Relaxed surfaces of Ti3Cu4 (I4/mmm)

Miller indices refer to the conventional cell with roughly a = 3.1 Å, c = 19.6 Å. A slab's termination, or an adsorbate's site, needn't be the most stable one. Unless it was free, the lattice is the bulk crystal's, which may come from another functional.

A (110) slab (40 Cu and 30 Ti atoms), relaxed in PBEsol:
70
Lattice="4.3818 0 0 0 19.6102 0 0 0 23.4637" pbc="T T F"
Ti 0 0 7.275
Ti 2.191 9.805 7.275
Cu 2.191 1.347 7.426
Cu 0 2.665 7.369
Cu 2.191 7.14 7.369
Cu 0 8.458 7.426
Cu 0 11.153 7.426
Cu 2.191 12.47 7.369
Cu 0 16.946 7.369
Cu 2.191 18.263 7.426
Ti 2.191 3.997 7.457
Ti 0 5.809 7.457
Ti 0 13.802 7.457
Ti 2.191 15.614 7.457
Ti 2.191 0 9.528
Cu 0 1.349 9.509
Ti 0 4.065 9.53
Ti 2.191 5.741 9.53
Cu 2.191 8.456 9.509
Ti 0 9.805 9.528
Cu 2.191 11.154 9.509
Ti 2.191 13.87 9.53
Ti 0 15.546 9.53
Cu 0 18.261 9.509
Cu 2.191 2.633 9.588
Cu 0 7.172 9.588
Cu 0 12.438 9.588
Cu 2.191 16.977 9.588
Ti 0 0 11.732
Cu 2.191 1.366 11.732
Cu 0 2.623 11.732
Ti 2.191 4.068 11.732
Ti 0 5.737 11.732
Cu 2.191 7.182 11.732
Cu 0 8.439 11.732
Ti 2.191 9.805 11.732
Cu 0 11.172 11.732
Cu 2.191 12.429 11.732
Ti 0 13.874 11.732
Ti 2.191 15.542 11.732
Cu 0 16.987 11.732
Cu 2.191 18.244 11.732
Ti 2.191 0 13.935
Cu 2.191 2.633 13.875
Ti 0 4.065 13.933
Ti 2.191 5.741 13.933
Cu 0 7.172 13.875
Ti 0 9.805 13.935
Cu 0 12.438 13.875
Ti 2.191 13.87 13.933
Ti 0 15.546 13.933
Cu 2.191 16.977 13.875
Cu 0 1.349 13.955
Cu 2.191 8.456 13.955
Cu 2.191 11.154 13.955
Cu 0 18.261 13.955
Cu 2.191 1.347 16.038
Ti 2.191 3.997 16.007
Ti 0 5.809 16.007
Cu 0 8.458 16.038
Cu 0 11.153 16.038
Ti 0 13.802 16.007
Ti 2.191 15.614 16.007
Cu 2.191 18.263 16.038
Cu 0 2.665 16.094
Cu 2.191 7.14 16.094
Cu 2.191 12.47 16.094
Cu 0 16.946 16.094
Ti 0 0 16.188
Ti 2.191 9.805 16.188

A (107) slab (40 Cu and 30 Ti atoms), relaxed in PBEsol:
70
Lattice="3.0984 0 0 0 29.2399 0 0 0 23.2579" pbc="T T F"
Cu 1.549 3.081 7.424
Cu 1.549 11.556 7.436
Cu 0 17.701 7.424
Cu 0 26.176 7.436
Cu 0 1.164 7.501
Ti 0 5.272 7.505
Ti 0 13.727 7.473
Cu 1.549 15.783 7.501
Ti 1.549 19.892 7.505
Ti 1.549 28.347 7.473
Ti 1.549 7.53 7.639
Cu 0 9.637 7.631
Ti 0 22.15 7.639
Cu 1.549 24.257 7.631
Cu 1.549 0.925 9.431
Ti 0 11.507 9.446
Cu 0 15.545 9.431
Ti 1.549 26.127 9.446
Ti 0 3.062 9.451
Cu 1.549 13.574 9.518
Ti 1.549 17.682 9.451
Cu 0 28.194 9.518
Cu 1.549 9.377 9.567
Cu 0 23.997 9.567
Ti 1.549 5.326 9.741
Cu 0 7.399 9.724
Ti 0 19.946 9.741
Cu 1.549 22.019 9.724
Ti 0 0.75 11.533
Cu 1.549 11.27 11.535
Cu 0 13.254 11.451
Ti 1.549 15.37 11.533
Cu 0 25.89 11.535
Cu 1.549 27.874 11.451
Ti 0 9.193 11.629
Ti 1.549 23.813 11.629
Ti 1.549 3.016 11.724
Cu 1.549 7.117 11.723
Ti 0 17.636 11.724
Cu 0 21.737 11.723
Cu 0 5.133 11.807
Cu 1.549 19.753 11.807
Cu 0 10.987 13.534
Ti 1.549 13.061 13.517
Cu 1.549 25.607 13.534
Ti 0 27.681 13.517
Cu 1.549 4.813 13.739
Cu 1.549 9.009 13.691
Cu 0 19.432 13.739
Cu 0 23.629 13.691
Ti 1.549 0.704 13.807
Cu 0 2.841 13.827
Ti 0 6.879 13.812
Ti 0 15.324 13.807
Cu 1.549 17.461 13.827
Ti 1.549 21.499 13.812
Cu 0 8.749 15.627
Ti 1.549 10.856 15.618
Cu 1.549 23.369 15.627
Ti 0 25.476 15.618
Cu 0 0.686 15.834
Cu 1.549 2.603 15.757
Ti 0 4.659 15.785
Cu 1.549 6.83 15.822
Ti 0 13.114 15.752
Cu 1.549 15.306 15.834
Cu 0 17.223 15.757
Ti 1.549 19.279 15.785
Cu 0 21.45 15.822
Ti 1.549 27.734 15.752

A (001) slab (8 Cu and 6 Ti atoms, net moment 0.1 μB), relaxed in PBEsol with the first 7 atoms held:
14
Lattice="3.0984 0 0 0 3.0984 0 0 0 33.0521" pbc="T T F"
Ti 1.549 1.549 12.789
Ti 0 0 14.471
Cu 1.549 1.549 15.897
Cu 0 0 17.155
Ti 1.549 1.549 18.533
Cu 0 0 19.91
Cu 1.549 1.549 21.169
Cu 1.549 1.549 7.315
Ti 0 0 8.683
Cu 1.549 1.549 10.102
Cu 0 0 11.354
Ti 0 0 22.599
Ti 1.549 1.549 24.303
Cu 0 0 25.708

A (106) slab (40 Cu and 30 Ti atoms, net moment 0.3 μB), relaxed in PBEsol with the first 25 atoms held:
70
Lattice="3.0984 0 0 0 27.0216 0 0 0 25.8325" pbc="T T F"
Cu 0 4.045 10.866
Cu 1.549 2.066 11.125
Ti 0 0 11.301
Cu 1.549 24.956 11.478
Cu 0 22.977 11.737
Ti 0 18.59 11.847
Ti 1.549 20.877 11.88
Cu 1.549 16.489 11.991
Cu 0 14.511 12.249
Ti 1.549 12.445 12.426
Cu 0 10.379 12.602
Cu 1.549 8.4 12.861
Ti 1.549 4.013 12.971
Ti 0 6.3 13.004
Cu 0 1.913 13.115
Cu 1.549 26.956 13.374
Ti 0 24.89 13.55
Cu 1.549 22.824 13.727
Cu 0 20.845 13.985
Ti 0 16.458 14.096
Ti 1.549 18.745 14.129
Cu 1.549 14.358 14.239
Cu 0 12.379 14.498
Ti 1.549 10.313 14.674
Cu 0 8.248 14.851
Ti 0 22.835 7.455
Ti 1.549 25.072 7.513
Cu 1.549 20.638 7.57
Cu 0 18.714 7.793
Ti 1.549 16.656 7.957
Cu 0 14.499 8.121
Cu 1.549 12.599 8.424
Ti 0 10.491 8.538
Ti 1.549 8.221 8.573
Cu 0 6.043 8.702
Cu 1.549 4.138 8.925
Ti 0 2.086 9.032
Cu 1.549 27.013 9.231
Cu 0 25.075 9.532
Ti 0 20.737 9.591
Cu 1.549 18.61 9.741
Ti 1.549 23.001 9.678
Cu 0 16.645 10.016
Ti 1.549 14.589 10.133
Cu 0 12.471 10.36
Cu 1.549 10.513 10.616
Ti 1.549 6.167 10.727
Ti 0 8.442 10.793
Cu 1.549 6.279 15.106
Ti 1.549 1.87 15.185
Ti 0 4.146 15.253
Cu 0 26.82 15.36
Cu 1.549 24.858 15.623
Ti 0 22.739 15.844
Cu 1.549 20.69 15.963
Cu 0 18.732 16.205
Ti 1.549 16.598 16.296
Cu 1.549 12.261 16.428
Ti 0 14.366 16.41
Cu 0 10.36 16.687
Ti 1.549 8.227 16.903
Cu 0 6.18 17.05
Cu 1.549 4.269 17.274
Ti 0 2.084 17.406
Ti 1.549 26.83 17.434
Cu 0 24.704 17.559
Cu 1.549 22.78 17.857
Ti 0 20.614 18.028
Cu 1.549 18.517 18.154
Cu 0 16.533 18.271

A (106) slab (40 Cu and 30 Ti atoms, net moment 1 μB), relaxed in PBEsol with the first 26 atoms held:
70
Lattice="3.0984 0 0 0 27.0216 0 0 0 25.7665" pbc="T T F"
Cu 0 8.248 10.899
Cu 1.549 6.269 11.158
Ti 1.549 1.882 11.269
Ti 0 4.168 11.301
Cu 0 26.803 11.412
Cu 1.549 24.824 11.671
Ti 0 22.758 11.847
Cu 1.549 20.693 12.024
Cu 0 18.714 12.282
Ti 0 14.327 12.393
Ti 1.549 16.613 12.426
Cu 1.549 12.226 12.536
Cu 0 10.247 12.795
Ti 1.549 8.182 12.971
Cu 0 6.116 13.148
Cu 1.549 4.137 13.407
Ti 1.549 26.772 13.517
Ti 0 2.036 13.55
Cu 0 24.671 13.661
Cu 1.549 22.692 13.919
Ti 0 20.627 14.096
Cu 1.549 18.561 14.272
Cu 0 16.582 14.531
Ti 0 12.195 14.642
Ti 1.549 14.481 14.674
Cu 1.549 10.094 14.785
Cu 1.549 24.721 7.48
Ti 0 26.839 7.5
Cu 0 22.859 7.856
Ti 0 18.515 7.995
Ti 1.549 20.779 7.956
Cu 1.549 16.339 8.124
Cu 0 14.437 8.346
Ti 1.549 12.393 8.502
Cu 0 10.245 8.659
Cu 1.549 8.358 8.963
Ti 1.549 3.982 9.072
Ti 0 6.26 9.072
Cu 0 1.853 9.177
Ti 0 24.899 9.521
Cu 1.549 26.958 9.493
Cu 1.549 22.774 9.787
Cu 0 20.819 10.034
Ti 0 16.477 10.145
Ti 1.549 18.749 10.213
Cu 1.549 14.353 10.29
Cu 0 12.396 10.56
Ti 1.549 10.344 10.674
Cu 0 8.143 15.035
Ti 1.549 6.03 15.262
Cu 0 3.973 15.384
Cu 1.549 2.008 15.653
Ti 1.549 24.626 15.738
Ti 0 26.899 15.803
Cu 0 22.56 15.904
Cu 1.549 20.615 16.131
Ti 0 18.471 16.341
Cu 1.549 16.482 16.597
Cu 0 14.552 16.681
Ti 0 10.122 16.864
Ti 1.549 12.393 16.851
Cu 1.549 8.018 16.971
Cu 0 6.118 17.272
Ti 1.549 3.963 17.441
Cu 0 1.915 17.597
Cu 1.549 0.001 17.821
Ti 1.549 22.554 17.977
Ti 0 24.835 17.956
Cu 0 20.432 18.075
Cu 1.549 18.476 18.289

A (111) slab (40 Cu and 30 Ti atoms, net moment 1.9 μB), relaxed in PBEsol with the first 26 atoms held:
70
Lattice="4.3818 0 0 2.1909 19.7322 0 0 0 25.4472" pbc="T T F"
Ti 2.191 9.258 10.769
Cu 4.382 10.627 10.922
Cu 2.191 11.877 11.062
Ti 4.382 13.294 11.22
Ti 2.191 14.966 11.407
Cu 4.382 16.383 11.565
Cu 2.191 17.633 11.705
Ti 4.382 19.002 11.858
Cu 4.382 0.639 12.011
Cu 2.191 1.89 12.15
Ti 4.382 3.307 12.309
Ti 2.191 4.978 12.495
Cu 4.382 6.395 12.654
Cu 2.191 7.646 12.793
Ti 4.382 9.015 12.946
Cu 2.191 10.384 13.099
Cu 4.382 11.634 13.239
Ti 2.191 13.051 13.397
Ti 4.382 14.723 13.584
Cu 2.191 16.14 13.742
Cu 4.382 17.39 13.882
Ti 2.191 18.759 14.035
Cu 2.191 0.396 14.188
Cu 4.382 1.646 14.328
Ti 2.191 3.063 14.486
Ti 4.382 4.735 14.673
Ti 4.382 19.587 7.522
Cu 2.191 18.157 7.592
Cu 4.382 1.135 7.741
Cu 2.191 2.443 7.825
Ti 4.382 3.766 8.038
Ti 2.191 5.516 8.238
Cu 4.382 6.861 8.324
Cu 2.191 8.162 8.522
Ti 4.382 9.516 8.539
Cu 2.191 10.829 8.805
Cu 4.382 12.146 8.919
Ti 2.191 13.481 9.121
Ti 4.382 15.227 9.296
Cu 2.191 16.551 9.399
Cu 4.382 17.862 9.383
Ti 2.191 19.237 9.692
Cu 2.191 0.881 9.825
Cu 4.382 2.146 10.023
Ti 2.191 3.571 10.126
Ti 4.382 5.228 10.312
Cu 2.191 6.637 10.518
Cu 4.382 7.925 10.593
Cu 2.191 6.156 14.788
Cu 4.382 7.423 15.003
Ti 2.191 8.767 15.135
Cu 4.382 10.099 15.297
Cu 2.191 11.386 15.373
Ti 4.382 12.795 15.565
Ti 2.191 14.469 15.739
Cu 4.382 15.942 15.997
Cu 2.191 17.227 16.028
Cu 4.382 0.133 16.297
Ti 4.382 18.532 16.27
Cu 2.191 1.444 16.475
Ti 4.382 2.784 16.573
Ti 2.191 4.556 16.752
Cu 4.382 5.878 16.979
Cu 2.191 7.192 17.078
Ti 4.382 8.512 17.368
Cu 2.191 9.866 17.378
Cu 4.382 11.16 17.558
Ti 2.191 12.509 17.657
Ti 4.382 14.203 17.814
Cu 2.191 15.61 17.834

A (105) slab (40 Cu and 30 Ti atoms), relaxed in PBEsol with the first 26 atoms held:
70
Lattice="3.0984 0 0 0 24.9913 0 0 0 26.5246" pbc="T T F"
Ti 0 3.841 11.083
Ti 1.549 16.337 11.083
Cu 1.549 1.8 11.445
Cu 0 14.296 11.445
Cu 1.549 12.348 11.881
Cu 0 24.844 11.881
Ti 0 10.269 12.213
Ti 1.549 22.765 12.213
Ti 1.549 7.989 12.386
Ti 0 20.485 12.386
Cu 0 5.91 12.717
Cu 1.549 18.405 12.717
Cu 1.549 3.962 13.153
Cu 0 16.458 13.153
Ti 0 1.921 13.515
Ti 1.549 14.416 13.515
Cu 0 12.375 13.876
Cu 1.549 24.871 13.876
Cu 1.549 10.427 14.312
Cu 0 22.923 14.312
Ti 0 8.348 14.644
Ti 1.549 20.844 14.644
Ti 1.549 6.068 14.817
Ti 0 18.564 14.817
Cu 0 3.989 15.149
Cu 1.549 16.485 15.149
Ti 1.549 1.557 7.488
Ti 0 14.053 7.488
Ti 1.549 11.819 7.628
Ti 0 24.315 7.628
Cu 0 9.647 7.939
Cu 1.549 22.142 7.939
Cu 1.549 7.754 8.332
Cu 0 20.25 8.332
Ti 0 5.711 8.614
Ti 1.549 18.207 8.614
Cu 1.549 3.646 9.02
Cu 0 16.141 9.02
Cu 0 1.74 9.497
Cu 1.549 14.235 9.497
Ti 0 12.18 9.828
Ti 1.549 24.675 9.828
Ti 1.549 9.914 9.948
Ti 0 22.41 9.948
Cu 0 7.8 10.281
Cu 1.549 20.296 10.281
Cu 1.549 5.864 10.701
Cu 0 18.359 10.701
Cu 1.549 2.063 15.593
Cu 0 14.558 15.593
Ti 1.549 12.478 15.993
Ti 0 24.974 15.993
Cu 0 10.445 16.299
Cu 1.549 22.941 16.299
Cu 1.549 8.514 16.714
Cu 0 21.01 16.714
Ti 0 6.398 16.998
Ti 1.549 18.894 16.998
Ti 1.549 4.181 17.307
Ti 0 16.677 17.307
Cu 0 2.07 17.536
Cu 1.549 14.566 17.536
Cu 1.549 0.18 17.995
Cu 0 12.676 17.995
Ti 1.549 10.544 18.363
Ti 0 23.04 18.363
Cu 0 8.468 18.677
Cu 1.549 20.963 18.677
Cu 1.549 6.502 18.971
Cu 0 18.998 18.971

A (103) slab (32 Cu and 24 Ti atoms), relaxed in PBEsol with the first 20 atoms held:
56
Lattice="3.0984 0 0 0 21.7017 0 0 0 25.4292" pbc="T T F"
Ti 1.549 5.661 10.829
Ti 0 16.512 10.829
Cu 0 10.27 11.299
Cu 1.549 21.12 11.299
Cu 0 3.709 11.619
Cu 1.549 14.56 11.619
Cu 1.549 8.469 12.16
Cu 0 19.32 12.16
Cu 1.549 1.908 12.48
Cu 0 12.759 12.48
Ti 0 6.517 12.95
Ti 1.549 17.368 12.95
Ti 0 0 13.289
Ti 1.549 10.851 13.289
Ti 1.549 4.334 13.629
Ti 0 15.185 13.629
Cu 0 8.942 14.099
Cu 1.549 19.793 14.099
Cu 0 2.382 14.418
Cu 1.549 13.233 14.418
Ti 0 9.124 7.466
Ti 1.549 19.975 7.466
Ti 0 2.602 7.796
Ti 1.549 13.453 7.796
Ti 1.549 6.977 8.09
Ti 0 17.828 8.09
Cu 1.549 0.647 8.481
Cu 0 11.498 8.481
Cu 0 5 8.83
Cu 1.549 15.851 8.83
Cu 1.549 9.756 9.398
Cu 0 20.607 9.398
Cu 1.549 3.251 9.711
Cu 0 14.102 9.711
Ti 0 7.83 10.179
Ti 1.549 18.681 10.179
Ti 0 1.33 10.447
Ti 1.549 12.181 10.447
Cu 1.549 7.124 14.965
Cu 0 17.975 14.965
Cu 1.549 0.588 15.25
Cu 0 11.438 15.25
Ti 0 5.147 15.704
Ti 1.549 15.997 15.704
Ti 1.549 9.448 16.11
Ti 0 20.299 16.11
Ti 1.549 3.026 16.48
Ti 0 13.876 16.48
Cu 0 7.575 16.964
Cu 1.549 18.426 16.964
Cu 0 0.993 17.159
Cu 1.549 11.844 17.159
Cu 1.549 5.658 17.601
Cu 0 16.509 17.601
Cu 0 10.039 17.968
Cu 1.549 20.89 17.968

A (102) slab (32 Cu and 24 Ti atoms), relaxed in PBEsol:
56
Lattice="3.0984 0 0 0 20.566 0 0 0 26.4065" pbc="T T F"
Cu 1.549 13.343 7.505
Cu 0 9.021 7.738
Ti 1.549 4.488 7.987
Ti 0 20.539 8.169
Ti 1.549 16.046 8.29
Cu 0 11.558 8.402
Cu 1.549 7.274 8.709
Cu 0 2.577 8.822
Cu 1.549 18.596 8.954
Ti 0 14.116 9.321
Ti 1.549 9.836 9.508
Ti 0 5.547 9.848
Cu 1.549 0.961 9.926
Cu 0 17.025 10.122
Cu 1.549 12.287 10.334
Cu 0 8.067 10.645
Ti 1.549 3.465 10.756
Ti 0 19.624 10.784
Ti 1.549 15.265 11.264
Cu 0 10.626 11.449
Cu 0 1.591 11.762
Cu 1.549 6.404 11.787
Cu 1.549 17.858 11.945
Ti 0 13.195 12.237
Ti 1.549 8.881 12.558
Cu 1.549 20.445 12.745
Ti 0 4.553 12.753
Cu 0 16.213 13.109
Cu 1.549 11.369 13.297
Ti 1.549 2.463 13.653
Cu 0 7.136 13.662
Ti 0 18.7 13.848
Ti 1.549 14.387 14.169
Cu 0 9.724 14.461
Cu 0 0.612 14.62
Cu 1.549 5.424 14.645
Cu 1.549 16.955 14.958
Ti 0 12.317 15.142
Ti 1.549 7.957 15.623
Ti 0 3.55 15.65
Cu 1.549 19.514 15.762
Cu 0 15.294 16.073
Cu 1.549 10.556 16.285
Cu 0 6.055 16.481
Ti 1.549 1.468 16.559
Ti 0 17.745 16.899
Ti 1.549 13.465 17.086
Cu 0 8.986 17.453
Cu 1.549 4.439 17.585
Cu 0 20.308 17.697
Cu 1.549 16.023 18.004
Ti 0 11.536 18.116
Ti 1.549 7.042 18.237
Ti 0 2.527 18.42
Cu 1.549 18.561 18.669
Cu 0 14.238 18.901

A (104) slab (32 Cu and 24 Ti atoms, net moment 1.1 μB), relaxed in PBEsol with the first 21 atoms held:
56
Lattice="3.0984 0 0 0 23.1984 0 0 0 25.0782" pbc="T T F"
Cu 0 11.108 10.705
Ti 1.549 2.606 10.83
Cu 0 17.66 11.18
Ti 1.549 9.116 11.279
Cu 0 0.573 11.377
Ti 1.549 15.627 11.728
Cu 0 7.124 11.852
Cu 1.549 21.88 12.015
Ti 0 13.377 12.139
Cu 1.549 5.233 12.49
Ti 0 19.888 12.588
Cu 1.549 11.344 12.687
Ti 0 3.2 13.038
Cu 1.549 17.895 13.162
Cu 0 9.453 13.324
Ti 1.549 0.95 13.449
Cu 0 16.004 13.799
Ti 1.549 7.461 13.898
Cu 0 22.116 13.997
Ti 1.549 13.971 14.347
Cu 0 5.469 14.472
Ti 0 23.09 7.526
Cu 1.549 14.731 7.649
Ti 0 6.512 7.921
Cu 1.549 21.009 7.927
Cu 0 12.811 8.139
Ti 1.549 4.289 8.271
Ti 1.549 10.772 8.633
Cu 0 19.243 8.641
Cu 0 2.208 8.769
Ti 1.549 17.204 9.057
Cu 0 8.742 9.243
Cu 1.549 0.368 9.46
Ti 0 15.04 9.6
Cu 1.549 6.871 9.909
Ti 0 21.545 9.894
Cu 1.549 12.971 10.096
Ti 0 4.847 10.447
Cu 1.549 19.526 10.555
Cu 1.549 20.253 14.593
Ti 0 11.719 14.711
Cu 1.549 3.593 15.083
Ti 0 18.203 15.212
Cu 1.549 9.699 15.261
Ti 0 1.511 15.583
Cu 0 7.832 15.936
Cu 1.549 16.294 15.853
Ti 1.549 22.532 16.124
Cu 0 14.4 16.309
Ti 1.549 5.796 16.543
Cu 0 20.457 16.535
Ti 1.549 12.287 16.865
Cu 0 3.754 17.036
Cu 1.549 18.58 17.123
Ti 0 10.082 17.237
Cu 1.549 1.83 17.528

A (101) slab (32 Cu and 24 Ti atoms), relaxed in PBEsol:
56
Lattice="3.0984 0 0 0 19.8535 0 0 0 26.9418" pbc="T T F"
Ti 1.549 9.433 7.572
Cu 0 2.225 7.907
Cu 1.549 12.26 7.892
Ti 0 5.003 8.292
Ti 1.549 15.103 8.341
Cu 0 7.61 8.572
Cu 1.549 17.804 8.724
Cu 1.549 0.585 9.056
Cu 0 10.745 9.082
Ti 1.549 3.248 9.598
Ti 0 13.332 9.595
Cu 1.549 6.252 9.957
Cu 0 16.318 9.984
Ti 1.549 8.945 10.207
Ti 0 18.898 10.372
Cu 1.549 11.596 10.847
Cu 0 1.587 10.861
Ti 0 4.686 11.343
Ti 1.549 14.711 11.392
Cu 0 7.358 11.624
Cu 1.549 17.322 11.789
Cu 0 10.036 12.035
Cu 1.549 0.104 12.195
Ti 1.549 2.777 12.601
Ti 0 12.754 12.566
Cu 1.549 5.903 13.03
Cu 0 15.839 13.172
Ti 1.549 8.472 13.381
Ti 0 18.407 13.562
Cu 1.549 11.041 13.771
Cu 0 1.123 13.913
Ti 0 4.249 14.342
Ti 1.549 14.126 14.377
Cu 0 6.922 14.748
Cu 1.549 16.844 14.908
Cu 0 9.558 15.154
Cu 1.549 19.522 15.318
Ti 1.549 2.34 15.599
Ti 0 12.169 15.551
Cu 1.549 5.439 16.082
Cu 0 15.283 16.095
Ti 1.549 7.982 16.571
Ti 0 17.935 16.736
Cu 0 0.775 16.986
Cu 1.549 10.562 16.959
Ti 0 3.779 17.344
Ti 1.549 13.547 17.348
Cu 0 6.441 17.886
Cu 1.549 16.135 17.861
Cu 0 9.076 18.219
Cu 1.549 19.27 18.371
Ti 0 11.777 18.602
Ti 1.549 2.023 18.65
Cu 1.549 4.802 19.036
Cu 0 14.62 19.051
Ti 0 17.447 19.37

A (100) slab (32 Cu and 24 Ti atoms), relaxed in PBEsol:
56
Lattice="3.0984 0 0 0 19.6102 0 0 0 25.5445" pbc="T T F"
Cu 1.549 1.327 7.422
Ti 1.549 4.07 7.435
Cu 1.549 6.956 7.421
Cu 1.549 12.654 7.421
Ti 1.549 15.541 7.435
Cu 1.549 18.283 7.422
Ti 1.549 9.805 7.464
Cu 0 8.289 8.81
Cu 0 11.321 8.81
Ti 0 0 8.881
Cu 0 2.617 8.873
Ti 0 5.636 8.941
Ti 0 13.975 8.941
Cu 0 16.993 8.873
Ti 1.549 9.805 10.271
Cu 1.549 7.135 10.445
Cu 1.549 12.476 10.445
Cu 1.549 1.349 10.504
Ti 1.549 3.99 10.503
Ti 1.549 15.62 10.503
Cu 1.549 18.261 10.504
Cu 0 8.46 11.905
Cu 0 11.15 11.905
Ti 0 5.724 11.983
Ti 0 13.886 11.983
Ti 0 0 12.075
Cu 0 2.601 12.083
Cu 0 17.009 12.083
Cu 1.549 7.204 13.461
Ti 1.549 9.805 13.469
Cu 1.549 12.407 13.461
Cu 1.549 1.345 13.64
Ti 1.549 4.081 13.562
Ti 1.549 15.529 13.562
Cu 1.549 18.265 13.64
Ti 0 5.815 15.041
Cu 0 8.456 15.041
Cu 0 11.154 15.041
Ti 0 13.795 15.041
Cu 0 2.671 15.099
Cu 0 16.94 15.099
Ti 0 0 15.274
Ti 1.549 4.169 16.604
Ti 1.549 15.441 16.604
Cu 1.549 1.516 16.734
Cu 1.549 7.188 16.671
Ti 1.549 9.805 16.664
Cu 1.549 12.422 16.671
Cu 1.549 18.094 16.734
Ti 0 0 18.08
Cu 0 2.849 18.124
Ti 0 5.736 18.11
Cu 0 8.478 18.123
Cu 0 11.132 18.123
Ti 0 13.875 18.11
Cu 0 16.761 18.124

A (105) slab (40 Cu and 30 Ti atoms), relaxed in PBEsol:
70
Lattice="3.0984 0 0 0 24.9913 0 0 0 26.8564" pbc="T T F"
Ti 1.549 6.608 7.52
Cu 0 4.475 7.628
Cu 1.549 17.158 7.866
Cu 1.549 2.653 8.175
Cu 0 15.241 8.262
Ti 0 0.586 8.488
Ti 1.549 13.151 8.544
Ti 0 10.881 8.741
Ti 1.549 23.328 8.732
Cu 1.549 8.775 9.019
Cu 0 21.193 9.069
Cu 1.549 19.285 9.341
Cu 0 6.891 9.507
Ti 1.549 4.837 9.65
Ti 0 17.333 9.813
Cu 0 2.735 10.108
Cu 1.549 15.221 10.225
Cu 1.549 0.804 10.55
Cu 0 13.3 10.621
Ti 0 23.744 10.924
Ti 1.549 11.254 10.957
Ti 0 8.992 11.103
Ti 1.549 21.464 11.057
Cu 1.549 6.888 11.438
Cu 0 19.387 11.4
Cu 0 4.934 11.774
Cu 1.549 17.418 11.888
Ti 1.549 2.914 12.16
Ti 0 15.381 12.257
Cu 0 0.864 12.541
Cu 1.549 13.341 12.625
Cu 1.549 23.904 12.992
Cu 0 11.396 13.066
Ti 0 21.812 13.326
Ti 1.549 9.317 13.351
Ti 0 7.042 13.506
Ti 1.549 19.538 13.529
Cu 1.549 4.963 13.791
Cu 0 17.446 13.864
Cu 0 3.018 14.232
Cu 1.549 15.495 14.316
Ti 1.549 0.978 14.599
Ti 0 13.445 14.696
Cu 0 23.932 14.968
Cu 1.549 11.425 15.083
Cu 0 9.471 15.419
Cu 1.549 21.964 15.456
Ti 1.549 7.367 15.754
Ti 0 19.886 15.799
Ti 0 5.105 15.9
Ti 1.549 17.606 15.932
Cu 1.549 3.059 16.235
Cu 0 15.555 16.306
Cu 0 1.138 16.631
Cu 1.549 13.623 16.748
Ti 1.549 24.018 17.043
Ti 0 11.522 17.207
Cu 1.549 9.468 17.351
Cu 0 22.065 17.515
Cu 0 7.584 17.839
Cu 1.549 20.158 17.786
Ti 1.549 5.478 18.116
Ti 0 18.022 18.124
Ti 0 3.208 18.313
Ti 1.549 15.773 18.368
Cu 1.549 1.118 18.594
Cu 0 13.706 18.682
Cu 0 24.193 18.99
Cu 1.549 11.883 19.228
Ti 0 9.751 19.337

A (112) slab (40 Cu and 30 Ti atoms), relaxed in PBEsol:
70
Lattice="4.3818 0 0 0 20.0938 0 0 0 25.9918" pbc="T T F"
Cu 0 18.276 7.614
Ti 2.191 19.709 7.684
Cu 0 0.856 8.042
Cu 2.191 2.149 8.262
Cu 2.191 12.166 8.497
Ti 0 3.429 8.62
Ti 0 13.564 8.663
Ti 2.191 5.155 8.998
Ti 2.191 15.208 8.989
Cu 0 6.469 9.207
Cu 0 16.511 9.261
Cu 2.191 17.808 9.357
Cu 2.191 7.743 9.551
Ti 0 9.084 9.664
Ti 0 19.128 9.818
Cu 2.191 0.385 10.093
Cu 2.191 10.348 10.105
Cu 0 11.629 10.251
Cu 0 1.617 10.423
Ti 2.191 3.02 10.674
Ti 2.191 13.064 10.707
Ti 0 4.647 11.025
Ti 0 14.7 11.066
Cu 2.191 6.022 11.383
Cu 2.191 16.119 11.376
Cu 0 7.305 11.572
Cu 0 17.324 11.665
Ti 2.191 8.601 11.902
Ti 2.191 18.658 11.939
Cu 0 9.942 12.134
Cu 0 20.006 12.245
Cu 2.191 1.128 12.522
Cu 2.191 11.169 12.503
Ti 0 2.541 12.818
Ti 0 12.567 12.798
Ti 2.191 4.162 13.174
Ti 2.191 14.229 13.194
Cu 0 5.575 13.47
Cu 0 15.627 13.489
Cu 2.191 6.791 13.747
Cu 2.191 16.855 13.858
Ti 0 8.138 14.053
Ti 0 18.195 14.09
Cu 2.191 9.473 14.327
Cu 2.191 19.491 14.42
Cu 0 0.68 14.609
Cu 0 10.677 14.615
Ti 2.191 12.097 14.925
Ti 2.191 2.056 14.967
Ti 0 3.683 15.318
Ti 0 13.732 15.285
Cu 2.191 5.085 15.569
Cu 2.191 15.167 15.74
Cu 0 6.318 15.899
Cu 0 16.448 15.887
Ti 2.191 7.668 16.173
Ti 2.191 17.712 16.328
Cu 0 19.053 16.441
Cu 0 8.988 16.635
Cu 2.191 10.286 16.731
Cu 2.191 0.233 16.785
Ti 0 1.547 16.993
Ti 0 11.589 17.003
Ti 2.191 13.232 17.329
Ti 2.191 3.274 17.372
Cu 0 14.63 17.495
Cu 0 4.554 17.731
Cu 2.191 5.847 17.95
Ti 0 7.088 18.308
Cu 2.191 8.52 18.378
